Relaxed structures from a DFT study of WF6 adsorbed on hydroxylated monoclinic HfO2(-111), with 2.3 terminal OH and 2.3 bridging OH per nm²

They can include metastable forms and reference structures, such as a clean host or a free molecule. Learned potentials proposed many of the starting structures, and made any amorphous part.

A slab (F6H12Hf36O78W), relaxed in r2SCAN+rVV10 with the first 45 atoms held:
133
Lattice="11.8704 0 0 -4.9449 11.0328 0 0 0 32" pbc="T T F"
H 5.751 0.775 5.004
H 0.148 4.439 5
H 6.411 8.122 5.001
O 6.536 0.742 5.556
O 0.933 4.409 5.553
O 7.196 8.091 5.554
H 7.313 2.317 5.789
H 1.708 5.995 5.787
H -3.897 9.674 5.787
O 7.827 3.063 6.194
O 2.221 6.74 6.193
O -3.384 10.418 6.194
O 10.59 0.437 6.717
O 4.985 4.115 6.717
O -0.62 7.793 6.717
O 4.18 0.523 6.891
O -1.425 4.201 6.891
O 4.84 7.878 6.891
O 1.743 1.992 7.309
Hf 9.5 2.307 7.263
O 8.008 5.67 7.308
Hf 3.895 5.984 7.263
O 2.403 9.348 7.307
Hf -1.71 9.662 7.263
Hf 6.26 0.164 7.485
O 8.253 0.694 7.528
Hf 3.756 2.563 7.468
Hf 0.655 3.841 7.484
O 2.648 4.372 7.528
Hf -1.849 6.241 7.467
Hf 6.92 7.519 7.484
O -2.957 8.05 7.527
Hf 4.416 9.918 7.467
Hf 0.508 0.409 7.787
Hf 6.774 4.087 7.787
Hf 1.168 7.764 7.787
O 5.817 2.115 8.188
O 0.213 5.793 8.187
O 6.478 9.47 8.187
O -0.555 2.245 8.378
O 5.71 5.923 8.378
O 0.104 9.6 8.378
O 8.502 3.201 8.729
O 2.897 6.879 8.728
O -2.708 10.556 8.728
O 3.71 2.787 9.432
O -1.901 6.459 9.422
O 4.363 10.151 9.437
O 6.637 0.172 9.801
O 1.007 3.817 9.791
O 7.275 7.502 9.782
O 0.203 0.312 9.944
O 0.869 7.669 9.943
O 6.472 3.966 9.957
Hf 5.496 1.977 10.292
Hf -0.11 5.652 10.283
Hf 6.142 9.342 10.304
O 4.212 0.413 10.535
Hf 5.998 5.959 10.546
Hf 0.401 9.659 10.537
Hf -0.274 2.289 10.59
O -1.386 4.089 10.585
O 4.876 7.762 10.561
O 9.626 1.686 10.706
O 4.031 5.342 10.701
Hf 2.909 7.165 10.738
O -1.559 9.041 10.728
Hf -2.704 10.857 10.742
Hf 8.52 3.497 10.768
Hf 8.396 0.118 11.025
Hf 2.747 3.793 10.989
Hf -2.854 7.485 10.961
O 8.045 5.474 11.349
O 2.451 9.165 11.346
O 1.76 1.8 11.354
O 1.623 5.626 11.485
O -3.974 9.319 11.489
O 7.231 1.948 11.581
O -1.095 6.612 11.824
O 4.495 2.891 11.861
O 5.205 10.314 11.872
O -0.284 2.6 12.638
O 6.013 6.301 12.559
O 0.479 10.123 12.553
O 8.884 3.519 12.947
O 3.246 7.171 12.86
O -2.371 10.873 12.902
O -3.165 7.391 13.048
O 2.424 3.7 13.099
O 8.123 0.045 13.17
Hf 2.182 9.041 13.434
Hf 1.468 1.686 13.484
Hf 7.748 5.381 13.482
O 0.866 7.549 13.643
O 6.449 3.816 13.707
Hf 7.558 2.005 13.796
Hf 4.461 3.222 13.805
Hf 2.034 5.696 13.798
Hf -1.109 6.959 13.758
O 6.283 8.724 13.804
Hf -3.602 9.288 13.814
O 0.058 5.172 13.933
Hf 5.199 10.466 13.919
O 0.269 0.083 13.982
O 5.653 1.435 14.026
Hf -0.605 10.844 14.032
Hf 5.004 7.106 14.069
Hf -1.222 3.64 14.174
O 4.086 5.189 14.39
O -1.499 8.965 14.418
O 3.259 1.634 14.548
O -2.334 5.457 14.496
O 3.915 8.904 14.497
O 9.752 1.623 14.644
O 0.574 2.729 15.05
O 6.702 6.344 15.092
O 1.067 9.921 15.144
H 7.224 7.074 15.516
F 8.07 3.115 15.554
O 2.064 6.41 15.672
O -3.841 8.648 15.719
H 0.844 9.17 15.71
O 7.613 0.905 15.801
H 7.239 0.005 15.901
H 0.501 2.395 15.95
F 4.981 10.735 16.007
F 10.301 3.433 16.227
H 2.627 6.008 16.337
H -3.081 8.621 16.305
W 9.259 1.623 16.552
F 10.967 1.427 17.264
F 8.656 2.786 17.848
F 8.775 0.434 17.904

A slab (F6H12Hf36O78W), relaxed in r2SCAN+rVV10 with the first 45 atoms held:
133
Lattice="11.8704 0 0 -4.9449 11.0328 0 0 0 32" pbc="T T F"
H 5.751 0.775 5.004
H 0.148 4.439 5
H 6.411 8.122 5.001
O 6.536 0.742 5.556
O 0.933 4.409 5.553
O 7.196 8.091 5.554
H 7.313 2.317 5.789
H 1.708 5.995 5.787
H -3.897 9.674 5.787
O 7.827 3.063 6.194
O 2.221 6.74 6.193
O -3.384 10.418 6.194
O 10.59 0.437 6.717
O 4.985 4.115 6.717
O -0.62 7.793 6.717
O 4.18 0.523 6.891
O -1.425 4.201 6.891
O 4.84 7.878 6.891
O 1.743 1.992 7.309
Hf 9.5 2.307 7.263
O 8.008 5.67 7.308
Hf 3.895 5.984 7.263
O 2.403 9.348 7.307
Hf -1.71 9.662 7.263
Hf 6.26 0.164 7.485
O 8.253 0.694 7.528
Hf 3.756 2.563 7.468
Hf 0.655 3.841 7.484
O 2.648 4.372 7.528
Hf -1.849 6.241 7.467
Hf 6.92 7.519 7.484
O -2.957 8.05 7.527
Hf 4.416 9.918 7.467
Hf 0.508 0.409 7.787
Hf 6.774 4.087 7.787
Hf 1.168 7.764 7.787
O 5.817 2.115 8.188
O 0.213 5.793 8.187
O 6.478 9.47 8.187
O -0.555 2.245 8.378
O 5.71 5.923 8.378
O 0.104 9.6 8.378
O 8.502 3.201 8.729
O 2.897 6.879 8.728
O -2.708 10.556 8.728
O 3.709 2.771 9.429
O -1.905 6.449 9.427
O 4.356 10.139 9.441
O 6.633 0.161 9.807
O 1 3.815 9.787
O 7.274 7.504 9.781
O 0.199 0.307 9.943
O 0.874 7.67 9.936
O 6.475 3.964 9.956
Hf 5.5 1.972 10.294
Hf -0.114 5.654 10.287
Hf 6.138 9.342 10.309
Hf 6.005 5.956 10.538
Hf 0.396 9.651 10.536
O 4.218 0.414 10.573
Hf -0.279 2.281 10.591
O -1.382 4.094 10.618
O 4.878 7.76 10.582
O 9.615 1.679 10.684
O 4.034 5.341 10.693
Hf 2.912 7.161 10.74
O -1.574 9.051 10.687
Hf -2.708 10.857 10.743
Hf 8.52 3.492 10.768
Hf 8.395 0.109 11.034
Hf 2.748 3.79 10.969
Hf -2.851 7.493 10.963
O 8.055 5.473 11.349
O 1.755 1.801 11.354
O 2.442 9.151 11.367
O 1.625 5.625 11.474
O -3.977 9.317 11.492
O 7.232 1.941 11.579
O 4.502 2.908 11.849
O -1.042 6.708 11.82
O 5.199 10.318 11.88
O 6.02 6.286 12.547
O -0.335 2.508 12.634
O 0.438 10.014 12.573
O 8.869 3.515 12.943
O 3.195 7.156 12.881
O -2.386 10.861 12.904
O -3.163 7.383 13.048
O 2.428 3.686 13.065
O 8.103 0.023 13.182
Hf 1.437 1.682 13.49
Hf 7.752 5.374 13.486
Hf 2.165 9.018 13.461
O 6.434 3.816 13.71
O 0.006 5.13 13.729
Hf 7.547 2.002 13.798
Hf 4.453 3.226 13.793
Hf 1.998 5.613 13.801
Hf -1.104 6.947 13.771
O 6.27 8.724 13.792
Hf -3.61 9.282 13.819
Hf 5.186 10.464 13.937
O 0.255 0.071 13.999
O 5.633 1.425 13.965
Hf 5.009 7.099 14.038
O 0.919 7.491 13.988
Hf -0.626 10.844 14.026
Hf -1.235 3.616 14.165
O 4.071 5.23 14.401
O -1.513 8.964 14.432
O 3.251 1.65 14.534
O -2.323 5.463 14.505
O 3.894 8.875 14.522
O 9.739 1.613 14.644
O 0.564 2.757 15.018
O 6.694 6.344 15.079
O 1.042 9.965 15.16
F 8.076 3.15 15.516
H 7.212 7.08 15.506
H 1.026 3.419 15.571
O 1.725 5.165 15.749
O 8.005 8.619 15.714
H 0.769 9.217 15.706
O 7.583 0.947 15.785
H 7.191 0.059 15.907
F 4.942 10.731 16.014
F 10.293 3.427 16.227
H 2.486 5.163 16.334
H -3.119 8.601 16.316
W 9.248 1.641 16.559
F 10.9 1.413 17.326
F 8.605 2.814 17.824
F 8.693 0.456 17.892

A slab (F6H12Hf36O78W), relaxed in r2SCAN+rVV10 with the first 45 atoms held:
133
Lattice="11.8704 0 0 -4.9449 11.0328 0 0 0 32" pbc="T T F"
H 5.751 0.775 5.004
H 0.148 4.439 5
H 6.411 8.122 5.001
O 6.536 0.742 5.556
O 0.933 4.409 5.553
O 7.196 8.091 5.554
H 7.313 2.317 5.789
H 1.708 5.995 5.787
H -3.897 9.674 5.787
O 7.827 3.063 6.194
O 2.221 6.74 6.193
O -3.384 10.418 6.194
O 10.59 0.437 6.717
O 4.985 4.115 6.717
O -0.62 7.793 6.717
O 4.18 0.523 6.891
O -1.425 4.201 6.891
O 4.84 7.878 6.891
O 1.743 1.992 7.309
Hf 9.5 2.307 7.263
O 8.008 5.67 7.308
Hf 3.895 5.984 7.263
O 2.403 9.348 7.307
Hf -1.71 9.662 7.263
Hf 6.26 0.164 7.485
O 8.253 0.694 7.528
Hf 3.756 2.563 7.468
Hf 0.655 3.841 7.484
O 2.648 4.372 7.528
Hf -1.849 6.241 7.467
Hf 6.92 7.519 7.484
O -2.957 8.05 7.527
Hf 4.416 9.918 7.467
Hf 0.508 0.409 7.787
Hf 6.774 4.087 7.787
Hf 1.168 7.764 7.787
O 5.817 2.115 8.188
O 0.213 5.793 8.187
O 6.478 9.47 8.187
O -0.555 2.245 8.378
O 5.71 5.923 8.378
O 0.104 9.6 8.378
O 8.502 3.201 8.729
O 2.897 6.879 8.728
O -2.708 10.556 8.728
O 3.703 2.777 9.421
O -1.903 6.468 9.437
O 4.374 10.145 9.434
O 6.61 0.139 9.79
O 1.008 3.824 9.78
O 7.299 7.531 9.804
O 6.472 3.991 9.943
O 0.863 7.668 9.942
O 0.206 0.285 9.953
Hf 5.494 1.975 10.284
Hf -0.125 5.663 10.304
Hf 6.157 9.332 10.293
Hf -0.273 2.281 10.541
Hf 6.008 5.981 10.539
O 4.872 7.771 10.527
O 4.217 0.409 10.596
O -1.391 4.084 10.562
Hf 0.387 9.642 10.582
O 9.636 1.664 10.701
Hf 8.51 3.494 10.746
O 4.046 5.364 10.727
Hf 2.904 7.183 10.743
O -1.588 9.04 10.704
Hf -2.691 10.844 10.762
Hf 8.355 0.116 10.99
Hf 2.753 3.81 10.953
Hf -2.817 7.467 11.027
O 1.777 1.788 11.338
O 2.422 9.162 11.348
O 8.047 5.487 11.358
O 7.231 1.944 11.477
O 1.631 5.643 11.486
O -3.984 9.313 11.597
O 4.497 2.929 11.822
O -1.054 6.635 11.873
O 5.172 10.251 11.874
O 6.072 6.461 12.546
O -0.259 2.616 12.558
O 0.376 9.94 12.63
O 8.86 3.49 12.869
O 3.223 7.212 12.895
O 2.425 3.709 13.034
O -2.334 10.871 12.973
O 8.032 0.02 13.099
O -3.08 7.408 13.143
Hf 1.485 1.723 13.455
Hf 7.754 5.37 13.473
Hf 2.134 9.037 13.479
O 6.465 3.855 13.585
O 0.215 0.144 13.777
Hf 7.641 2.014 13.79
Hf 4.492 3.293 13.756
O 0.006 5.044 13.798
Hf 1.998 5.619 13.791
Hf -3.638 9.351 13.807
Hf 5.136 10.579 13.818
O 5.658 1.499 13.915
Hf -1.08 6.783 13.919
Hf 5.01 7.166 14.046
O 0.918 7.442 13.974
Hf -1.267 3.429 14.07
O 6.337 8.804 14.09
Hf -0.54 11.001 14.144
O 9.705 1.508 14.392
O 4.079 5.288 14.363
O 3.257 1.781 14.499
O 9.511 5.239 14.513
O 3.927 8.993 14.546
O -1.488 8.982 14.661
O 1.221 10.085 15.045
O 0.449 2.666 15.095
O 6.602 6.204 15.09
H 0.967 3.418 15.491
O 7.653 2.676 15.664
O 1.764 4.963 15.698
H 7.155 6.702 15.707
F -3.423 7.937 15.661
H 1.156 9.758 15.949
O -3.369 10.16 15.895
F -1.146 7.077 16.055
H 1.659 0.037 16.211
F -1.009 10.834 16.16
H 8.219 2.302 16.343
H 2.535 4.934 16.27
W -1.911 8.931 16.58
F -0.167 8.874 17.216
F -2.557 7.759 17.852
F -2.213 10.072 18.029

A slab (F6H12Hf36O78W), relaxed in r2SCAN+rVV10 with the first 45 atoms held:
133
Lattice="11.8704 0 0 -4.9449 11.0328 0 0 0 32" pbc="T T F"
H 5.751 0.775 5.004
H 0.148 4.439 5
H 6.411 8.122 5.001
O 6.536 0.742 5.556
O 0.933 4.409 5.553
O 7.196 8.091 5.554
H 7.313 2.317 5.789
H 1.708 5.995 5.787
H -3.897 9.674 5.787
O 7.827 3.063 6.194
O 2.221 6.74 6.193
O -3.384 10.418 6.194
O 10.59 0.437 6.717
O 4.985 4.115 6.717
O -0.62 7.793 6.717
O 4.18 0.523 6.891
O -1.425 4.201 6.891
O 4.84 7.878 6.891
O 1.743 1.992 7.309
Hf 9.5 2.307 7.263
O 8.008 5.67 7.308
Hf 3.895 5.984 7.263
O 2.403 9.348 7.307
Hf -1.71 9.662 7.263
Hf 6.26 0.164 7.485
O 8.253 0.694 7.528
Hf 3.756 2.563 7.468
Hf 0.655 3.841 7.484
O 2.648 4.372 7.528
Hf -1.849 6.241 7.467
Hf 6.92 7.519 7.484
O -2.957 8.05 7.527
Hf 4.416 9.918 7.467
Hf 0.508 0.409 7.787
Hf 6.774 4.087 7.787
Hf 1.168 7.764 7.787
O 5.817 2.115 8.188
O 0.213 5.793 8.187
O 6.478 9.47 8.187
O -0.555 2.245 8.378
O 5.71 5.923 8.378
O 0.104 9.6 8.378
O 8.502 3.201 8.729
O 2.897 6.879 8.728
O -2.708 10.556 8.728
O 3.705 2.791 9.425
O -1.901 6.473 9.432
O 4.377 10.153 9.433
O 6.614 0.149 9.79
O 1.016 3.815 9.786
O 7.299 7.529 9.8
O 6.471 3.99 9.944
O 0.86 7.67 9.946
O 0.212 0.291 9.952
Hf 5.495 1.982 10.284
Hf -0.114 5.654 10.297
Hf 6.152 9.332 10.287
O -1.387 4.078 10.542
Hf 6.003 5.981 10.544
O 4.87 7.771 10.513
O 4.214 0.411 10.562
Hf -0.268 2.282 10.553
Hf 0.391 9.65 10.587
O 9.642 1.667 10.713
Hf 8.514 3.498 10.745
O 4.046 5.363 10.738
Hf 2.901 7.185 10.745
O -1.58 9.033 10.734
Hf -2.681 10.852 10.751
Hf 8.357 0.123 10.991
Hf 2.753 3.811 10.978
Hf -2.818 7.45 11.012
O 2.422 9.173 11.338
O 1.784 1.784 11.357
O 8.046 5.487 11.351
O 7.234 1.952 11.486
O 1.633 5.641 11.474
O -3.976 9.316 11.572
O 4.492 2.91 11.833
O -1.088 6.571 11.863
O 5.178 10.249 11.873
O 6.081 6.477 12.542
O -0.237 2.646 12.574
O 0.388 10.016 12.625
O 8.885 3.508 12.864
O 3.248 7.239 12.887
O -2.305 10.868 12.982
O 8.042 0.032 13.098
O 2.42 3.719 13.076
O -3.099 7.401 13.156
Hf 1.508 1.722 13.474
Hf 7.755 5.378 13.471
Hf 2.145 9.066 13.464
O 6.481 3.853 13.57
Hf -3.622 9.358 13.726
O 0.238 0.139 13.76
Hf 7.66 2.027 13.787
Hf 4.504 3.297 13.766
Hf 2.034 5.678 13.805
O 0.886 7.487 13.759
Hf 5.155 10.58 13.819
O 0.05 5.043 13.91
Hf -1.066 6.788 13.891
O 5.68 1.5 13.989
Hf -1.264 3.447 14.078
Hf 5.017 7.171 14.058
O 6.365 8.801 14.089
Hf -0.529 11.007 14.181
O 4.128 5.268 14.291
O 9.721 1.51 14.378
O 3.272 1.782 14.511
O 9.512 5.256 14.532
O 3.941 9.011 14.537
O -1.546 8.839 14.689
O 0.426 2.61 15.125
O 6.641 6.249 15.085
O 1.195 10.063 15.053
O 7.744 2.769 15.638
H 7.195 6.834 15.634
H 0.95 3.171 15.71
O 2.011 5.796 15.776
F -3.456 9.781 15.793
H 1.128 9.703 15.946
F -0.783 6.986 16.006
F -1.219 10.743 16.138
H 1.245 6.138 16.249
H 8.287 2.358 16.315
O -3.231 7.511 16.382
W -1.801 8.768 16.646
H -2.978 6.662 16.775
F 0.001 8.983 17.127
F -2.483 9.842 17.97
F -1.633 7.618 18.135

A slab (H12Hf36O78), relaxed in r2SCAN+rVV10 with the first 45 atoms held:
126
Lattice="11.8704 0 0 -4.9449 11.0328 0 0 0 28" pbc="T T F"
H 5.751 0.775 5.004
H 0.148 4.439 5
H 6.411 8.122 5.001
O 6.536 0.742 5.556
O 0.933 4.409 5.553
O 7.196 8.091 5.554
H 7.313 2.317 5.789
H 1.708 5.995 5.787
H -3.897 9.674 5.787
O 7.827 3.063 6.194
O 2.221 6.74 6.193
O -3.384 10.418 6.194
O 10.59 0.437 6.717
O 4.985 4.115 6.717
O -0.62 7.793 6.717
O 4.18 0.523 6.891
O -1.425 4.201 6.891
O 4.84 7.878 6.891
O 1.743 1.992 7.309
Hf 9.5 2.307 7.263
O 8.008 5.67 7.308
Hf 3.895 5.984 7.263
O 2.403 9.348 7.307
Hf -1.71 9.662 7.263
Hf 6.26 0.164 7.485
O 8.253 0.694 7.528
Hf 3.756 2.563 7.468
Hf 0.655 3.841 7.484
O 2.648 4.372 7.528
Hf -1.849 6.241 7.467
Hf 6.92 7.519 7.484
O -2.957 8.05 7.527
Hf 4.416 9.918 7.467
Hf 0.508 0.409 7.787
Hf 6.774 4.087 7.787
Hf 1.168 7.764 7.787
O 5.817 2.115 8.188
O 0.213 5.793 8.187
O 6.478 9.47 8.187
O -0.555 2.245 8.378
O 5.71 5.923 8.378
O 0.104 9.6 8.378
O 8.502 3.201 8.729
O 2.897 6.879 8.728
O -2.708 10.556 8.728
O 3.711 2.795 9.447
O -1.89 6.474 9.423
O 4.36 10.14 9.431
O 6.628 0.178 9.798
O 1.025 3.821 9.807
O 7.276 7.514 9.774
O 0.208 0.315 9.947
O 0.862 7.656 9.945
O 6.463 3.97 9.95
Hf 5.491 1.984 10.297
Hf -0.103 5.649 10.287
Hf 6.157 9.333 10.279
O 4.213 0.414 10.534
O -1.388 4.088 10.524
Hf 5.99 5.966 10.545
Hf 0.398 9.65 10.545
Hf -0.281 2.296 10.596
O 4.876 7.765 10.566
O 9.62 1.687 10.707
Hf 8.519 3.518 10.737
O 4.026 5.338 10.72
O -1.554 9.038 10.748
Hf 2.905 7.165 10.751
Hf -2.698 10.862 10.756
Hf 8.363 0.122 11
Hf 2.748 3.787 11.026
Hf -2.849 7.481 10.963
O 8.025 5.502 11.315
O 2.431 9.15 11.334
O 1.76 1.798 11.382
O 1.628 5.623 11.52
O -3.971 9.321 11.49
O 7.24 1.971 11.576
O -1.108 6.563 11.84
O 5.199 10.321 11.827
O 4.522 2.886 11.904
O -0.256 2.668 12.626
O 6 6.282 12.569
O 0.468 10.131 12.556
O 8.89 3.601 12.837
O 3.255 7.21 12.894
O -2.369 10.897 12.922
O 2.417 3.686 13.146
O -3.155 7.383 13.055
O 3.067 11.008 13.1
Hf 1.464 1.715 13.507
Hf 7.757 5.407 13.457
Hf 2.185 9.056 13.469
O 0.854 7.516 13.625
Hf 7.707 2.027 13.755
Hf 4.527 3.216 13.85
O 6.521 3.819 13.815
Hf 2 5.686 13.817
Hf -1.099 6.913 13.778
O 6.303 8.713 13.771
Hf -3.59 9.297 13.807
Hf 5.181 10.516 13.777
O 0.277 0.085 14.012
O 0.036 5.102 14.057
Hf 5.009 7.136 14.073
Hf -0.56 10.852 14.059
O 5.771 1.439 14.194
O 9.729 1.445 14.177
Hf -1.369 3.501 14.193
O 4.097 5.182 14.396
O -1.499 8.959 14.418
O -2.358 5.439 14.547
O 3.284 1.65 14.557
O 3.954 9.001 14.558
O 6.706 6.356 15.111
O 1.054 9.894 15.126
O 0.344 2.602 15.182
O 8.641 3.073 15.451
H 7.228 7.103 15.502
O 2.135 6.492 15.666
O -3.847 8.69 15.738
H 0.86 9.166 15.729
H 0.144 1.896 15.806
H 8.204 3.827 15.862
H 2.733 6.075 16.291
H -3.042 8.636 16.258
